Relaxed structures from a DFT study of Pt on Ge's site at the perfect screw dislocation in Ge (Fd-3m)

They can include metastable forms and reference structures, such as a clean host or a free molecule. Learned potentials proposed many of the starting structures, and made any amorphous part.

The defect in the perfect supercell (Ge575Pt), relaxed in r2SCAN:
576
Lattice="20.8635 -19.6703 0 20.8635 19.6703 0 0 0 16.0607" pbc="T T T"
Ge 20.869 -17.204 0.004
Ge 23.186 -16.387 0
Ge 16.23 -13.929 0.005
Ge 18.548 -13.11 0.001
Ge 11.59 -10.655 0.004
Ge 13.909 -9.835 0.001
Ge 13.909 -7.376 -0.001
Ge 9.271 -6.557 0.002
Ge 9.273 -4.098 0.001
Ge 37.126 -4.075 0.031
Ge 4.637 -3.278 0.005
Ge 32.468 -3.252 0.049
Ge 4.638 -0.819 0.003
Ge 32.461 -0.796 0.025
Ge 39.421 -0.806 0.014
Ge 0.01 0.009 0.008
Ge 6.956 0.002 -0.001
Ge 27.823 -0.004 0.001
Ge 34.78 0.013 0.019
Ge 27.82 2.455 0.004
Ge 34.777 2.469 0.014
Ge 23.182 3.279 0
Ge 30.138 3.275 0.008
Ge 37.095 3.284 0.008
Ge 23.18 5.738 0.001
Ge 30.137 5.735 0.006
Ge 25.499 6.556 0.004
Ge 32.454 6.557 0.006
Ge 25.497 9.015 0.004
Ge 20.857 9.838 0.004
Ge 27.816 9.834 0.005
Ge 20.855 12.297 0.007
Ge 27.816 12.293 0.004
Ge 13.927 12.473 0.001
Ge 23.176 13.114 0.006
Ge 23.182 15.573 0.008
Ge 18.571 16.41 0.023
Ge 16.273 13.142 0.052
Ge 19.708 -16.387 2.012
Ge 19.707 -13.929 2.008
Ge 26.663 -13.93 2
Ge 15.069 -13.111 2.012
Ge 22.025 -13.11 2.004
Ge 15.068 -10.653 2.009
Ge 22.026 -10.652 2.001
Ge 28.986 -10.649 1.99
Ge 10.43 -9.836 2.011
Ge 17.387 -9.833 2.006
Ge 24.345 -9.833 1.996
Ge 31.303 -9.823 1.982
Ge 10.43 -7.377 2.01
Ge 17.388 -7.375 2.003
Ge 24.363 -7.375 1.985
Ge 31.321 -7.364 1.966
Ge 12.748 -6.556 2.007
Ge 19.706 -6.555 2
Ge 26.693 -6.558 1.972
Ge 33.633 -6.53 2.048
Ge 5.796 -4.098 2.012
Ge 12.75 -4.098 2.006
Ge 19.707 -4.096 2.001
Ge 26.672 -4.101 1.998
Ge 8.114 -3.278 2.009
Ge 15.068 -3.277 2.003
Ge 22.026 -3.277 2
Ge 28.993 -3.288 1.997
Ge 35.94 -3.268 2.03
Ge 1.165 -0.815 2.016
Ge 8.115 -0.819 2.007
Ge 15.069 -0.818 2.002
Ge 22.025 -0.819 2.003
Ge 28.985 -0.826 2.007
Ge 35.938 -0.811 2.026
Ge 3.482 0.004 2.011
Ge 10.433 0.003 2.003
Ge 17.386 0.003 2.001
Ge 24.344 -0.001 2.005
Ge 31.296 0.01 2.03
Ge 38.255 0.008 2.021
Ge 3.481 2.462 2.008
Ge 10.433 2.463 2
Ge 17.385 2.463 1.999
Ge 24.342 2.458 2.008
Ge 31.296 2.467 2.022
Ge 38.254 2.465 2.017
Ge 5.798 3.282 2.004
Ge 12.75 3.287 1.996
Ge 19.704 3.282 2.004
Ge 26.66 3.277 2.01
Ge 33.614 3.284 2.02
Ge 12.748 5.749 1.99
Ge 19.701 5.741 2.004
Ge 26.658 5.736 2.012
Ge 33.614 5.741 2.015
Ge 8.117 6.562 1.996
Ge 15.057 6.592 1.983
Ge 22.02 6.558 2.009
Ge 28.976 6.555 2.014
Ge 22.019 9.017 2.01
Ge 28.976 9.014 2.012
Ge 15.049 9.067 1.967
Ge 17.382 9.847 2.007
Ge 24.338 9.835 2.013
Ge 17.418 12.302 2.048
Ge 24.338 12.294 2.014
Ge 19.727 13.122 2.031
Ge 26.657 13.113 2.012
Ge 19.719 15.579 2.028
Ge 22.033 16.397 2.02
Ge 33.616 -4.076 2.055
Ge 20.866 -17.209 4.019
Ge 23.183 -16.39 4.015
Ge 16.228 -13.93 4.02
Ge 23.184 -13.931 4.012
Ge 18.546 -13.111 4.016
Ge 25.501 -13.111 4.007
Ge 11.59 -10.654 4.019
Ge 18.547 -10.653 4.012
Ge 25.503 -10.653 4.003
Ge 13.908 -9.834 4.016
Ge 20.865 -9.833 4.008
Ge 27.822 -9.833 3.997
Ge 13.909 -7.376 4.014
Ge 20.871 -7.375 4.002
Ge 27.827 -7.375 3.992
Ge 9.27 -6.557 4.019
Ge 16.227 -6.556 4.01
Ge 23.193 -6.555 3.995
Ge 30.146 -6.555 3.977
Ge 9.272 -4.098 4.016
Ge 16.229 -4.097 4.01
Ge 23.188 -4.098 4.006
Ge 30.143 -4.097 4.014
Ge 37.096 -4.092 4.037
Ge 4.64 -3.277 4.022
Ge 11.591 -3.278 4.013
Ge 18.547 -3.277 4.009
Ge 25.507 -3.281 4.006
Ge 4.639 -0.819 4.019
Ge 11.591 -0.819 4.011
Ge 18.547 -0.818 4.008
Ge 25.504 -0.822 4.012
Ge 32.456 -0.809 4.037
Ge 39.412 -0.816 4.027
Ge 0.003 0.003 4.023
Ge 6.956 0.001 4.015
Ge 13.909 0.003 4.008
Ge 20.865 0.002 4.011
Ge 27.823 -0.005 4.014
Ge 34.776 0.006 4.032
Ge 6.956 2.46 4.011
Ge 13.908 2.463 4.004
Ge 20.864 2.461 4.012
Ge 27.82 2.455 4.018
Ge 34.775 2.463 4.027
Ge 9.274 3.281 4.008
Ge 16.223 3.29 4
Ge 23.183 3.279 4.015
Ge 30.135 3.281 4.028
Ge 37.092 3.282 4.023
Ge 9.274 5.74 4.003
Ge 23.18 5.738 4.017
Ge 30.136 5.739 4.024
Ge 16.22 5.755 3.995
Ge 11.591 6.563 4
Ge 18.542 6.561 4.012
Ge 25.499 6.556 4.02
Ge 32.454 6.558 4.023
Ge 11.591 9.021 3.993
Ge 18.54 9.019 4.016
Ge 25.497 9.015 4.021
Ge 13.908 9.845 4.001
Ge 20.861 9.838 4.019
Ge 27.816 9.832 4.022
Ge 13.921 12.3 4.04
Ge 20.877 12.295 4.035
Ge 27.814 12.292 4.022
Ge 16.236 13.12 4.041
Ge 23.191 13.115 4.029
Ge 23.188 15.573 4.027
Ge 18.55 16.396 4.032
Ge 32.455 -3.263 4.053
Ge 19.704 -16.391 6.026
Ge 19.704 -13.933 6.023
Ge 26.659 -13.934 6.015
Ge 15.068 -13.112 6.027
Ge 22.022 -13.113 6.019
Ge 15.068 -10.654 6.024
Ge 22.022 -10.655 6.016
Ge 28.976 -10.655 6.006
Ge 10.431 -9.836 6.028
Ge 17.386 -9.834 6.02
Ge 24.34 -9.835 6.01
Ge 10.431 -7.377 6.026
Ge 17.388 -7.375 6.016
Ge 24.34 -7.377 6.006
Ge 31.294 -7.378 5.99
Ge 12.749 -6.557 6.022
Ge 19.706 -6.554 6.011
Ge 26.656 -6.557 5.998
Ge 33.608 -6.553 6.026
Ge 5.796 -4.099 6.029
Ge 12.751 -4.098 6.02
Ge 19.708 -4.096 6.016
Ge 26.662 -4.099 6.017
Ge 8.114 -3.279 6.025
Ge 15.069 -3.278 6.017
Ge 22.028 -3.278 6.016
Ge 28.98 -3.28 6.021
Ge 35.933 -3.277 6.044
Ge 1.16 -0.819 6.03
Ge 8.114 -0.821 6.022
Ge 15.069 -0.819 6.015
Ge 22.026 -0.819 6.018
Ge 28.98 -0.821 6.026
Ge 35.932 -0.819 6.039
Ge 3.478 0 6.026
Ge 10.432 -0.001 6.019
Ge 17.386 0.004 6.013
Ge 24.345 -0.002 6.021
Ge 31.295 0.003 6.043
Ge 38.25 0.001 6.034
Ge 3.478 2.458 6.022
Ge 10.431 2.458 6.015
Ge 17.385 2.465 6.01
Ge 24.342 2.457 6.023
Ge 31.296 2.46 6.036
Ge 38.25 2.459 6.03
Ge 5.795 3.278 6.019
Ge 12.749 3.278 6.013
Ge 19.703 3.281 6.019
Ge 26.661 3.275 6.027
Ge 33.614 3.279 6.034
Ge 12.748 5.737 6.007
Ge 19.701 5.74 6.022
Ge 26.659 5.734 6.028
Ge 33.614 5.738 6.03
Ge 8.113 6.557 6.011
Ge 15.066 6.555 6.011
Ge 22.02 6.558 6.025
Ge 28.977 6.553 6.033
Ge 15.067 9.012 6.005
Ge 22.018 9.017 6.028
Ge 28.977 9.013 6.031
Ge 10.431 9.834 6.002
Ge 17.383 9.837 6.025
Ge 24.337 9.835 6.029
Ge 17.39 12.295 6.046
Ge 24.338 12.293 6.039
Ge 19.706 13.115 6.039
Ge 26.657 13.113 6.034
Ge 19.705 15.574 6.039
Ge 22.023 16.392 6.033
Ge 33.615 -4.096 6.053
Ge 20.862 -17.214 8.034
Ge 23.18 -16.394 8.03
Ge 16.227 -13.934 8.034
Ge 23.179 -13.935 8.026
Ge 18.544 -13.114 8.03
Ge 25.496 -13.116 8.022
Ge 11.591 -10.656 8.035
Ge 18.544 -10.655 8.027
Ge 25.495 -10.658 8.018
Ge 13.909 -9.835 8.032
Ge 20.861 -9.835 8.023
Ge 27.812 -9.839 8.012
Ge 13.911 -7.376 8.029
Ge 20.859 -7.376 8.019
Ge 27.806 -7.381 8.005
Ge 9.273 -6.558 8.034
Ge 16.23 -6.555 8.026
Ge 23.174 -6.556 8.013
Ge 30.119 -6.561 7.987
Ge 9.273 -4.099 8.032
Ge 16.229 -4.096 8.025
Ge 23.185 -4.098 8.024
Ge 30.137 -4.103 8.029
Ge 4.634 -3.28 8.037
Ge 11.591 -3.28 8.028
Ge 18.547 -3.275 8.024
Ge 25.505 -3.28 8.028
Ge 4.635 -0.822 8.033
Ge 11.591 -0.822 8.026
Ge 18.546 -0.815 8.024
Ge 25.504 -0.821 8.03
Ge 32.456 -0.827 8.05
Ge 39.407 -0.822 8.042
Ge 6.953 -0.002 8.029
Ge 13.91 -0.003 8.023
Ge 20.865 0.001 8.026
Ge 27.823 -0.005 8.036
Ge 34.773 -0.004 8.047
Ge 6.953 2.456 8.026
Ge 13.909 2.454 8.019
Ge 20.863 2.46 8.028
Ge 27.821 2.454 8.037
Ge 34.773 2.455 8.041
Ge 9.271 3.275 8.022
Ge 16.227 3.274 8.021
Ge 23.182 3.278 8.031
Ge 30.14 3.268 8.048
Ge 37.09 3.277 8.038
Ge 9.27 5.733 8.018
Ge 16.227 5.731 8.017
Ge 23.18 5.737 8.033
Ge 30.139 5.73 8.043
Ge 11.588 6.552 8.015
Ge 18.541 6.559 8.031
Ge 25.499 6.555 8.035
Ge 32.455 6.555 8.038
Ge 11.585 9.01 8.01
Ge 18.539 9.019 8.034
Ge 25.497 9.014 8.037
Ge 13.904 9.827 8.01
Ge 20.857 9.836 8.037
Ge 27.816 9.834 8.037
Ge 13.906 12.282 8.015
Ge 27.818 12.292 8.038
Ge 16.217 13.112 8.05
Ge 23.169 13.113 8.047
Ge 23.178 15.571 8.041
Ge 18.541 16.389 8.046
Ge 20.861 19.668 8.037
Ge 37.085 -4.1 8.053
Ge 32.455 -3.286 8.062
Ge 20.844 12.294 8.054
Ge 19.702 -16.395 10.041
Ge 19.702 -13.936 10.038
Ge 26.654 -13.939 10.029
Ge 15.068 -13.115 10.042
Ge 22.019 -13.116 10.034
Ge 15.068 -10.656 10.039
Ge 22.018 -10.657 10.03
Ge 28.969 -10.663 10.019
Ge 10.431 -9.836 10.042
Ge 17.386 -9.835 10.036
Ge 24.334 -9.838 10.024
Ge 10.433 -7.377 10.041
Ge 17.387 -7.376 10.034
Ge 24.326 -7.379 10.019
Ge 31.269 -7.384 9.987
Ge 12.751 -6.557 10.038
Ge 19.705 -6.555 10.031
Ge 26.639 -6.56 10.008
Ge 33.587 -6.579 10.003
Ge 5.794 -4.1 10.043
Ge 12.751 -4.098 10.036
Ge 19.706 -4.096 10.032
Ge 26.666 -4.102 10.035
Ge 8.113 -3.281 10.039
Ge 15.069 -3.278 10.034
Ge 22.025 -3.278 10.033
Ge 28.99 -3.289 10.045
Ge 1.155 -0.824 10.045
Ge 8.112 -0.823 10.036
Ge 15.069 -0.819 10.032
Ge 22.024 -0.819 10.034
Ge 28.984 -0.83 10.045
Ge 3.474 -0.004 10.04
Ge 10.431 -0.004 10.033
Ge 17.386 0.002 10.034
Ge 24.343 -0.001 10.037
Ge 38.246 -0.004 10.05
Ge 3.474 2.454 10.037
Ge 10.43 2.453 10.029
Ge 17.385 2.462 10.033
Ge 24.341 2.458 10.039
Ge 38.248 2.454 10.045
Ge 5.792 3.273 10.033
Ge 12.749 3.268 10.026
Ge 19.703 3.28 10.036
Ge 26.66 3.276 10.043
Ge 33.614 3.274 10.049
Ge 12.747 5.723 10.019
Ge 19.701 5.739 10.039
Ge 26.658 5.735 10.043
Ge 33.613 5.734 10.045
Ge 8.107 6.55 10.025
Ge 15.064 6.542 10.023
Ge 22.02 6.557 10.04
Ge 28.977 6.555 10.046
Ge 15.065 8.997 10.01
Ge 22.018 9.016 10.044
Ge 28.977 9.014 10.044
Ge 10.422 9.826 10.015
Ge 17.372 9.836 10.043
Ge 24.337 9.834 10.044
Ge 24.336 12.292 10.048
Ge 26.655 13.112 10.044
Ge 22.016 16.388 10.049
Ge 33.608 -4.121 10.073
Ge 35.923 -3.289 10.063
Ge 35.93 -0.829 10.054
Ge 31.308 -0.03 10.07
Ge 31.303 2.439 10.059
Ge 17.33 12.295 10.084
Ge 19.667 13.112 10.066
Ge 19.694 15.569 10.056
Ge 20.86 -17.216 12.049
Ge 23.178 -16.397 12.045
Ge 16.226 -13.935 12.05
Ge 23.177 -13.938 12.041
Ge 18.545 -13.114 12.046
Ge 25.494 -13.121 12.037
Ge 11.591 -10.655 12.05
Ge 18.545 -10.655 12.043
Ge 25.489 -10.664 12.031
Ge 13.909 -9.835 12.047
Ge 20.863 -9.835 12.039
Ge 27.803 -9.846 12.024
Ge 13.91 -7.376 12.045
Ge 20.865 -7.376 12.039
Ge 27.782 -7.391 12.012
Ge 9.272 -6.557 12.048
Ge 16.228 -6.556 12.043
Ge 23.185 -6.557 12.036
Ge 30.094 -6.579 11.984
Ge 9.273 -4.099 12.046
Ge 16.229 -4.097 12.042
Ge 23.186 -4.098 12.04
Ge 4.634 -3.281 12.05
Ge 11.591 -3.279 12.044
Ge 18.547 -3.277 12.041
Ge 25.505 -3.281 12.042
Ge 4.634 -0.823 12.047
Ge 11.591 -0.82 12.042
Ge 18.546 -0.818 12.041
Ge 25.504 -0.822 12.044
Ge 6.952 -0.005 12.044
Ge 13.909 0 12.04
Ge 20.865 0.001 12.042
Ge 27.824 -0.005 12.05
Ge 6.95 2.452 12.041
Ge 13.908 2.459 12.038
Ge 20.863 2.46 12.044
Ge 9.267 3.267 12.037
Ge 16.224 3.284 12.041
Ge 23.182 3.279 12.046
Ge 9.262 5.722 12.031
Ge 16.221 5.745 12.041
Ge 23.18 5.737 12.048
Ge 11.581 6.528 12.024
Ge 18.54 6.562 12.045
Ge 25.498 6.556 12.05
Ge 11.577 8.977 12.016
Ge 13.887 9.799 12.011
Ge 30.156 -4.122 12.051
Ge 37.068 -4.113 12.078
Ge 32.5 -3.368 12.137
Ge 32.472 -0.875 12.086
Ge 39.402 -0.827 12.058
Ge 34.774 -0.01 12.064
Ge 27.82 2.454 12.05
Ge 34.771 2.453 12.057
Ge 30.138 3.274 12.055
Ge 37.09 3.275 12.053
Ge 30.137 5.734 12.052
Ge 32.455 6.556 12.052
Ge 18.535 9.02 12.051
Ge 25.498 9.014 12.051
Ge 20.854 9.837 12.051
Ge 27.816 9.834 12.051
Ge 13.737 12.244 12.06
Ge 20.851 12.295 12.059
Ge 27.817 12.293 12.051
Ge 16.104 13.098 12.101
Ge 23.173 13.113 12.054
Ge 23.179 15.57 12.054
Ge 18.529 16.381 12.064
Ge 20.858 19.664 12.052
Ge 31.372 -7.422 13.884
Ge 26.651 -13.943 14.044
Ge 22.025 -13.111 14.05
Ge 22.023 -10.653 14.047
Ge 28.956 -10.675 14.029
Ge 24.342 -9.835 14.042
Ge 17.388 -7.376 14.05
Ge 24.347 -7.377 14.044
Ge 19.706 -6.555 14.047
Ge 26.668 -6.56 14.037
Ge 19.707 -4.097 14.048
Ge 26.67 -4.101 14.047
Ge 15.069 -3.278 14.049
Ge 22.026 -3.278 14.048
Ge 15.069 -0.819 14.048
Ge 22.025 -0.819 14.05
Ge 10.431 0 14.049
Ge 17.386 0.003 14.048
Ge 10.431 2.459 14.046
Ge 17.384 2.463 14.048
Ge 5.791 3.271 14.049
Ge 12.748 3.28 14.045
Ge 12.746 5.739 14.04
Ge 8.104 6.541 14.039
Ge 15.058 6.575 14.047
Ge 15.046 9.042 14.043
Ge 10.41 9.802 14.009
Ge 19.71 -16.386 14.057
Ge 19.707 -13.929 14.053
Ge 15.069 -13.113 14.057
Ge 15.068 -10.654 14.054
Ge 10.431 -9.835 14.057
Ge 17.387 -9.834 14.051
Ge 10.431 -7.377 14.055
Ge 12.75 -6.557 14.053
Pt 33.608 -6.571 14.071
Ge 5.795 -4.099 14.057
Ge 12.751 -4.098 14.051
Ge 8.113 -3.279 14.054
Ge 28.992 -3.289 14.052
Ge 35.958 -3.253 14.096
Ge 1.158 -0.821 14.059
Ge 8.113 -0.82 14.052
Ge 28.984 -0.829 14.056
Ge 35.944 -0.797 14.076
Ge 3.475 -0.003 14.056
Ge 24.344 -0.001 14.052
Ge 31.303 -0.009 14.068
Ge 38.262 0.012 14.067
Ge 3.474 2.454 14.053
Ge 24.342 2.458 14.054
Ge 31.3 2.454 14.061
Ge 38.256 2.468 14.061
Ge 19.703 3.282 14.051
Ge 26.66 3.276 14.057
Ge 33.616 3.278 14.064
Ge 19.701 5.741 14.052
Ge 26.659 5.735 14.057
Ge 33.614 5.737 14.059
Ge 22.019 6.559 14.055
Ge 28.977 6.555 14.059
Ge 22.018 9.017 14.057
Ge 28.976 9.014 14.058
Ge 17.371 9.846 14.055
Ge 24.337 9.835 14.058
Ge 17.355 12.305 14.069
Ge 24.336 12.293 14.06
Ge 19.684 13.116 14.062
Ge 26.656 13.113 14.058
Ge 19.702 15.573 14.067
Ge 22.021 16.391 14.062
Ge 33.69 -4.173 14.198
Ge 25.504 -10.65 16.049
Ge 27.826 -9.833 16.041
Ge 27.877 -7.375 16.017
Ge 23.187 -6.555 16.05
Ge 30.237 -6.572 15.962
Ge 9.277 5.746 16.048
Ge 11.594 6.579 16.042
Ge 11.597 9.047 16.027
Ge 13.886 9.957 16.012
Ge 23.185 -13.928 16.057
Ge 25.504 -13.11 16.053
Ge 18.547 -10.652 16.059
Ge 20.865 -9.833 16.055
Ge 20.867 -7.375 16.054
Ge 16.227 -6.556 16.058
Ge 16.228 -4.097 16.056
Ge 23.188 -4.097 16.054
Ge 30.166 -4.112 16.051
Ge 11.591 -3.278 16.059
Ge 18.546 -3.276 16.055
Ge 25.508 -3.281 16.053
Ge 11.591 -0.819 16.057
Ge 18.546 -0.817 16.055
Ge 25.505 -0.822 16.059
Ge 13.909 0.001 16.055
Ge 20.865 0.002 16.057
Ge 6.957 2.461 16.057
Ge 13.908 2.461 16.052
Ge 20.863 2.46 16.058
Ge 9.275 3.285 16.053
Ge 16.224 3.286 16.054
Ge 16.221 5.748 16.05
Ge 18.54 6.564 16.059
Ge 18.537 9.023 16.059
